Relaxed crystal structures

CdZnSe2 (P-4m2), relaxed in HSE06+D3:
{"group": "P-4m2", "cell": {"a": 4.103, "c": 5.89}, "sites": [["Cd", "1a", 0, 0, 0], ["Zn", "1c", 0.5, 0.5, 0.5], ["Se", "2g", 0, 0.5, 0.2727]]}

ZnAu2O4 (I41/amd), relaxed in HSE06+D3:
{"group": "I4_1/amd", "origin": 2, "cell": {"a": 5.808, "c": 11.434}, "sites": [["Zn", "4a", 0, 0.75, 0.125], ["Au", "8d", 0, 0, 0.5], ["O", "16h", 0, 0.4751, 0.2235]]}

Zn(OH)F (P-3m1), relaxed in HSE06+D3:
{"group": "P-3m1", "cell": {"a": 3.156, "c": 8.828}, "sites": [["Zn", "2c", 0, 0, 0.2435], ["F", "2d", "1/3", "2/3", 0.1347], ["O", "2d", "1/3", "2/3", 0.6403], ["H", "2d", "1/3", "2/3", 0.5317]]}

Mg3ZnO3(OH)F (P-3m1), relaxed in HSE06+D3:
{"group": "P-3m1", "cell": {"a": 2.993, "c": 47.82}, "sites": [["F", "2d", "1/3", "2/3", 0.0256], ["Mg", "2c", 0, 0, 0.0455], ["O", "2d", "2/3", "1/3", 0.0677], ["H", "2d", "2/3", "1/3", 0.0875], ["F", "2d", "2/3", "1/3", 0.131], ["Mg", "2c", 0, 0, 0.1506], ["O", "2d", "1/3", "2/3", 0.1753], ["Zn", "2d", "2/3", "1/3", 0.2012], ["O", "2c", 0, 0, 0.227], ["Mg", "2d", "1/3", "2/3", 0.2515], ["O", "2d", "2/3", "1/3", 0.2764], ["Mg", "2c", 0, 0, 0.3013], ["O", "2d", "1/3", "2/3", 0.3261], ["Mg", "2d", "2/3", "1/3", 0.3511], ["O", "2c", 0, 0, 0.3755], ["Zn", "2d", "1/3", "2/3", 0.4013], ["O", "2d", "2/3", "1/3", 0.4272], ["Mg", "2c", 0, 0, 0.4518], ["O", "2d", "1/3", "2/3", 0.474], ["H", "2d", "1/3", "2/3", 0.4939]]}

Zn9O8(OH)F (P21), relaxed in HSE06+D3:
{"group": "P2_1", "cell": {"a": 3.232, "b": 3.264, "c": 43.087, "beta": 92.41}, "sites": [["F", "2a", 0.2555, 0.5, 0.0144], ["Zn", "2a", 0.2363, 0, 0.0369], ["O", "2a", 0.7545, 0, 0.0628], ["Zn", "2a", 0.7691, 0.5, 0.0885], ["O", "2a", 0.2838, 0.5, 0.1145], ["Zn", "2a", 0.2983, 0, 0.1401], ["O", "2a", 0.8129, 0, 0.1661], ["Zn", "2a", 0.8273, 0.5, 0.1917], ["O", "2a", 0.3419, 0.5, 0.2177], ["Zn", "2a", 0.3563, 0, 0.2433], ["O", "2a", 0.8708, 0, 0.2693], ["Zn", "2a", 0.8852, 0.5, 0.2949], ["O", "2a", 0.3998, 0.5, 0.3209], ["Zn", "2a", 0.4141, 0, 0.3465], ["O", "2a", 0.9287, 0, 0.3725], ["Zn", "2a", 0.9431, 0.4998, 0.3982], ["O", "2a", 0.4577, 0.5004, 0.4243], ["Zn", "2a", 0.4721, -0.0019, 0.45], ["O", "2a", 0.9863, -0.0126, 0.4753], ["H", "2a", 0.9951, 0.2021, 0.4911]]}

CdZn8O8(OH)F (Cmc21), relaxed in HSE06+D3:
{"group": "Cmc2_1", "cell": {"a": 3.225, "b": 88.034, "c": 3.24}, "sites": [["Cd", "4a", 0, 0.232, 0], ["Zn", "4a", 0, 0.0246, 0.0024], ["Zn", "4a", 0, 0.0756, 0.0002], ["Zn", "4a", 0, 0.1265, 0], ["Zn", "4a", 0, 0.1774, 0], ["Zn", "4a", 0, 0.2972, 0], ["Zn", "4a", 0, 0.348, 0], ["Zn", "4a", 0, 0.3989, 0.0001], ["Zn", "4a", 0, 0.4498, 0.0004], ["O", "4a", 0, 0.0374, 0.5], ["O", "4a", 0, 0.0883, 0.5002], ["O", "4a", 0, 0.1392, 0.5], ["O", "4a", 0, 0.1901, 0.5], ["O", "4a", 0, 0.2845, 0.5], ["O", "4a", 0, 0.3354, 0.5], ["O", "4a", 0, 0.3862, 0.5001], ["O", "4a", 0, 0.4371, 0.5002], ["O", "4a", 0, 0.4878, 0.5125], ["H", "4a", 0, 0.4954, 0.2952], ["F", "4a", 0, 0.2583, 1]]}

Zn4(SH)S3Cl (Pmn21), relaxed in HSE06+D3:
{"group": "Pmn2_1", "cell": {"a": 3.793, "b": 53.415, "c": 3.772}, "sites": [["Zn", "2a", 0, 0.0475, 0], ["Zn", "2a", 0, 0.1471, 0.0661], ["Zn", "2a", 0, 0.2475, 0.0668], ["Zn", "2a", 0, 0.348, 0.0669], ["Zn", "2a", 0, 0.4485, 0.0643], ["Zn", "2a", 0, 0.6018, 0.0672], ["Zn", "2a", 0, 0.7023, 0.0669], ["Zn", "2a", 0, 0.8028, 0.0669], ["H", "2a", 0, 0.516, 0.2811], ["H", "2a", 0, 0.9176, 0.2145], ["S", "2a", 0, 0.2223, 0.5668], ["S", "2a", 0, 0.3227, 0.5669], ["S", "2a", 0, 0.4233, 0.5658], ["S", "2a", 0, 0.5262, 0.6068], ["S", "2a", 0, 0.627, 0.5671], ["S", "2a", 0, 0.7275, 0.5669], ["S", "2a", 0, 0.828, 0.5668], ["S", "2a", 0, 0.9274, 0.5427], ["Cl", "2a", 0, 0.023, 0.502], ["Cl", "2a", 0, 0.1226, 0.5663]]}

Zn9O8(OH)F (Cm), relaxed in HSE06+D3:
{"group": "Cm", "cell": {"a": 87.45, "b": 3.253, "c": 3.239, "beta": 90.19}, "sites": [["F", "2a", 0.0091, 0.5, 0.2527], ["Zn", "2a", 0.0203, 0, 0.2244], ["O", "2a", 0.033, 0, 0.729], ["Zn", "2a", 0.0457, 0.5, 0.7302], ["O", "2a", 0.0585, 0.5, 0.2315], ["Zn", "2a", 0.0712, 0, 0.2326], ["O", "2a", 0.0839, 0, 0.7338], ["Zn", "2a", 0.0966, 0.5, 0.7349], ["O", "2a", 0.1094, 0.5, 0.2361], ["Zn", "2a", 0.122, 0, 0.2373], ["O", "2a", 0.1348, 0, 0.7384], ["Zn", "2a", 0.1475, 0.5, 0.7396], ["O", "2a", 0.1602, 0.5, 0.2407], ["Zn", "2a", 0.1729, 0, 0.2419], ["O", "2a", 0.1857, 0, 0.7431], ["Zn", "2a", 0.1983, 0.5, 0.7443], ["O", "2a", 0.2111, 0.5, 0.2454], ["Zn", "2a", 0.2238, 0, 0.2466], ["O", "2a", 0.2365, 0, 0.7478], ["Zn", "2a", 0.2492, 0.5, 0.749], ["O", "2a", 0.262, 0.5, 0.2501], ["Zn", "2a", 0.2747, 0, 0.2513], ["O", "2a", 0.2874, 0, 0.7525], ["Zn", "2a", 0.3001, 0.5, 0.7537], ["O", "2a", 0.3129, 0.5, 0.2548], ["Zn", "2a", 0.3256, 0, 0.256], ["O", "2a", 0.3384, 0, 0.7572], ["Zn", "2a", 0.3512, 0.5, 0.7583], ["O", "2a", 0.3632, 0.5, 0.2594], ["H", "2a", 0.3741, 0.5, 0.2604], ["F", "2a", 0.9949, 0, 0.7552], ["Zn", "2a", 0.9837, 0.5, 0.7725], ["O", "2a", 0.971, 0.5, 0.2692], ["Zn", "2a", 0.9582, 0, 0.2681], ["O", "2a", 0.9455, 0, 0.7668], ["Zn", "2a", 0.9327, 0.5, 0.7657], ["O", "2a", 0.9199, 0.5, 0.2645], ["Zn", "2a", 0.9071, 0, 0.2634], ["O", "2a", 0.8951, 0, 0.7623], ["H", "2a", 0.8842, 0, 0.7613]]}

Zn9O8(OH)F (P1), relaxed in HSE06+D3:
{"group": "P1", "cell": {"a": 3.23, "b": 3.265, "c": 42.989, "alpha": 89.99, "beta": 92.18, "gamma": 90}, "sites": [["F", "1a", 0.3474, 0.5004, 0.0139], ["Zn", "1a", 0.2519, 0.0004, 0.0357], ["O", "1a", 0.7775, 0.0004, 0.0618], ["Zn", "1a", 0.7909, 0.5003, 0.0876], ["O", "1a", 0.3044, 0.5003, 0.1137], ["Zn", "1a", 0.3174, 0.0002, 0.1393], ["O", "1a", 0.8306, 0.0002, 0.1654], ["Zn", "1a", 0.8436, 0.5001, 0.191], ["O", "1a", 0.3568, 0.5001, 0.2171], ["Zn", "1a", 0.3697, 0.0001, 0.2427], ["O", "1a", 0.8829, 0, 0.2688], ["Zn", "1a", 0.8959, 0.5, 0.2944], ["O", "1a", 0.4091, 0.4999, 0.3205], ["Zn", "1a", 0.422, -0.0001, 0.3462], ["O", "1a", 0.9352, -0.0002, 0.3723], ["Zn", "1a", 0.9482, 0.4998, 0.3979], ["O", "1a", 0.4614, 0.4998, 0.424], ["Zn", "1a", 0.4743, -0.0003, 0.4496], ["O", "1a", 0.9875, -0.0003, 0.4757], ["Zn", "1a", 0.0005, 0.4996, 0.5013], ["O", "1a", 0.5137, 0.4996, 0.5274], ["Zn", "1a", 0.5266, -0.0005, 0.553], ["O", "1a", 0.0398, -0.0005, 0.5791], ["Zn", "1a", 0.0528, 0.4994, 0.6047], ["O", "1a", 0.566, 0.4994, 0.6309], ["Zn", "1a", 0.579, -0.0008, 0.6565], ["O", "1a", 0.0922, -0.0003, 0.6827], ["Zn", "1a", 0.1052, 0.4974, 0.7084], ["O", "1a", 0.6181, 0.4867, 0.7338], ["H", "1a", 0.6261, 0.7019, 0.7496], ["H", "1a", 0.635, 0.2019, 0.7675], ["O", "1a", 0.6431, 0.9879, 0.7834], ["Zn", "1a", 0.1559, 0.9989, 0.8087], ["O", "1a", 0.169, 0.5012, 0.8345], ["Zn", "1a", 0.6821, 0.5005, 0.8606], ["O", "1a", 0.6952, 0.0007, 0.8864], ["Zn", "1a", 0.208, 0.0006, 0.9124], ["O", "1a", 0.2207, 0.5006, 0.9382], ["Zn", "1a", 0.7224, 0.5005, 0.9643], ["F", "1a", 0.8337, 0.0005, 0.9863]]}

Zn9O8(OH)F (P1), relaxed in HSE06+D3:
{"group": "P1", "cell": {"a": 3.227, "b": 3.226, "c": 44.004, "alpha": 90.04, "beta": 90.48, "gamma": 90.7}, "sites": [["F", "1a", 0.0019, 0.5011, 0.018], ["Zn", "1a", 0.0051, 0.0014, 0.0409], ["O", "1a", 0.5079, 0.0017, 0.0662], ["Zn", "1a", 0.5109, 0.502, 0.0919], ["O", "1a", 0.0138, 0.5022, 0.1174], ["Zn", "1a", 0.0168, 0.0025, 0.143], ["O", "1a", 0.5197, 0.0028, 0.1685], ["Zn", "1a", 0.5226, 0.5031, 0.194], ["O", "1a", 0.0256, 0.5034, 0.2195], ["Zn", "1a", 0.0285, 0.0037, 0.2451], ["O", "1a", 0.5314, 0.0039, 0.2706], ["Zn", "1a", 0.5344, 0.5042, 0.2962], ["O", "1a", 0.0373, 0.5045, 0.3216], ["Zn", "1a", 0.0402, 0.0048, 0.3472], ["O", "1a", 0.5432, 0.0051, 0.3727], ["Zn", "1a", 0.5461, 0.5052, 0.3983], ["O", "1a", 0.0491, 0.506, 0.4239], ["Zn", "1a", 0.0499, 0.0029, 0.4496], ["O", "1a", 0.5512, -0.0066, 0.4745], ["H", "1a", 0.596, 0.2175, 0.4887], ["F", "1a", 0.4976, 0.0007, 0.9818], ["Zn", "1a", -0.0051, 0.0001, 0.9591], ["O", "1a", -0.008, 0.4998, 0.9336], ["Zn", "1a", 0.4891, 0.4996, 0.9081], ["O", "1a", 0.4861, -0.0007, 0.8825], ["Zn", "1a", -0.0168, -0.001, 0.857], ["O", "1a", -0.0198, 0.4987, 0.8314], ["Zn", "1a", 0.4773, 0.4984, 0.8059], ["O", "1a", 0.4744, -0.0019, 0.7804], ["Zn", "1a", -0.0286, -0.0022, 0.7549], ["O", "1a", -0.0315, 0.4975, 0.7293], ["Zn", "1a", 0.4655, 0.4973, 0.7038], ["O", "1a", 0.4626, -0.003, 0.6783], ["Zn", "1a", -0.0404, -0.0033, 0.6528], ["O", "1a", -0.0433, 0.4964, 0.6272], ["Zn", "1a", 0.4535, 0.4961, 0.6017], ["O", "1a", 0.4511, -0.0041, 0.576], ["Zn", "1a", -0.0557, -0.0058, 0.5505], ["O", "1a", 0.9372, 0.493, 0.5255], ["H", "1a", 0.1723, 0.5256, 0.5124]]}

Zn9O8(OH)F (C2), relaxed in HSE06+D3:
{"group": "C2", "cell": {"a": 4.596, "b": 4.528, "c": 43.97, "beta": 90.29}, "sites": [["Zn", "4c", 0.0021, 0, 0.041], ["Zn", "4c", 0.0045, 0.5, 0.092], ["Zn", "4c", 0.007, 0, 0.1431], ["Zn", "4c", 0.0094, 0.5, 0.1942], ["Zn", "4c", 0.0118, 0, 0.2453], ["Zn", "4c", 0.0143, 0.5, 0.2964], ["Zn", "4c", 0.0168, 0, 0.3475], ["Zn", "4c", 0.0193, 0.4999, 0.3987], ["Zn", "4c", 0.0221, 0.9976, 0.45], ["O", "4c", 0.2229, 0.7424, 0.5251], ["O", "4c", 0.2297, 0.2503, 0.5757], ["O", "4c", 0.232, 0.7501, 0.6269], ["O", "4c", 0.2345, 0.25, 0.678], ["O", "4c", 0.2369, 0.75, 0.7291], ["O", "4c", 0.2394, 0.25, 0.7802], ["O", "4c", 0.2418, 0.75, 0.8313], ["O", "4c", 0.2443, 0.25, 0.8824], ["O", "4c", 0.2467, 0.75, 0.9336], ["H", "4c", 0.1847, 0.378, 0.4887], ["F", "4c", 0.2491, 0.2499, 0.9819]]}

Zn9O8(OH)F (Pnma), relaxed in HSE06+D3:
{"group": "Pnma", "cell": {"a": 53.296, "b": 3.215, "c": 5.206}, "sites": [["F", "4c", -0.0003, 0.75, 0.1994], ["H", "4c", 0.0185, 0.25, 0.5554], ["Zn", "4c", 0.0274, 0.25, 0.0805], ["O", "4c", 0.0345, 0.25, 0.4624], ["Zn", "4c", 0.0512, 0.75, 0.6012], ["O", "4c", 0.0478, 0.75, 0.9714], ["Zn", "4c", 0.0829, 0.75, 0.0876], ["O", "4c", 0.085, 0.75, 0.4664], ["Zn", "4c", 0.1024, 0.25, 0.5894], ["O", "4c", 0.101, 0.25, 0.9678], ["Zn", "4c", 0.136, 0.25, 0.0865], ["O", "4c", 0.1369, 0.25, 0.4653], ["Zn", "4c", 0.1543, 0.75, 0.587], ["O", "4c", 0.1537, 0.75, 0.9658], ["Zn", "4c", 0.1887, 0.75, 0.086], ["O", "4c", 0.1891, 0.75, 0.4648], ["Zn", "4c", 0.2065, 0.25, 0.5861], ["O", "4c", 0.2062, 0.25, 0.965], ["Zn", "4c", 0.2411, 0.25, 0.0858], ["O", "4c", 0.2414, 0.25, 0.4647]]}

Zn9O8(OH)F (Pm), relaxed in HSE06+D3:
{"group": "Pm", "cell": {"a": 26.765, "b": 3.218, "c": 5.219, "beta": 95.06}, "sites": [["F", "1b", 0.9993, 0.5, 0.1972], ["H", "1a", 0.0368, 0, 0.5712], ["Zn", "1a", 0.0545, 0, 0.105], ["O", "1a", 0.0689, 0, 0.493], ["Zn", "1b", 0.1021, 0.5, 0.6478], ["O", "1b", 0.0953, 0.5, 0.014], ["Zn", "1b", 0.1652, 0.5, 0.1633], ["O", "1b", 0.1697, 0.5, 0.5434], ["Zn", "1a", 0.2042, 0, 0.6829], ["O", "1a", 0.2013, 0, 0.0592], ["Zn", "1a", 0.2713, 0, 0.2107], ["O", "1a", 0.2733, 0, 0.5897], ["Zn", "1b", 0.3078, 0.5, 0.728], ["O", "1b", 0.3065, 0.5, 0.1054], ["Zn", "1b", 0.3764, 0.5, 0.258], ["O", "1b", 0.3773, 0.5, 0.6366], ["Zn", "1a", 0.4117, 0, 0.7751], ["O", "1a", 0.4112, 0, 0.1523], ["Zn", "1a", 0.4813, 0, 0.3042], ["O", "1a", 0.4815, 0, 0.6826], ["Zn", "1b", 0.5155, 0.5, 0.8145], ["O", "1b", 0.5152, 0.5, 0.202], ["F", "1a", 0.0004, 0, 0.8], ["H", "1b", 0.9629, 0.5, 0.4261], ["Zn", "1b", 0.9452, 0.5, 0.8922], ["O", "1b", 0.9309, 0.5, 0.5042], ["Zn", "1a", 0.8976, 0, 0.3494], ["O", "1a", 0.9044, 0, 0.9832], ["Zn", "1a", 0.8345, 0, 0.834], ["O", "1a", 0.8301, 0, 0.4538], ["Zn", "1b", 0.7956, 0.5, 0.3143], ["O", "1b", 0.7984, 0.5, 0.938], ["Zn", "1b", 0.7284, 0.5, 0.7866], ["O", "1b", 0.7265, 0.5, 0.4075], ["Zn", "1a", 0.6922, 0, 0.2686], ["O", "1a", 0.6933, 0, 0.8918], ["Zn", "1a", 0.6231, 0, 0.7403], ["O", "1a", 0.6226, 0, 0.3618], ["Zn", "1b", 0.5887, 0.5, 0.2296], ["O", "1b", 0.589, 0.5, 0.8421]]}
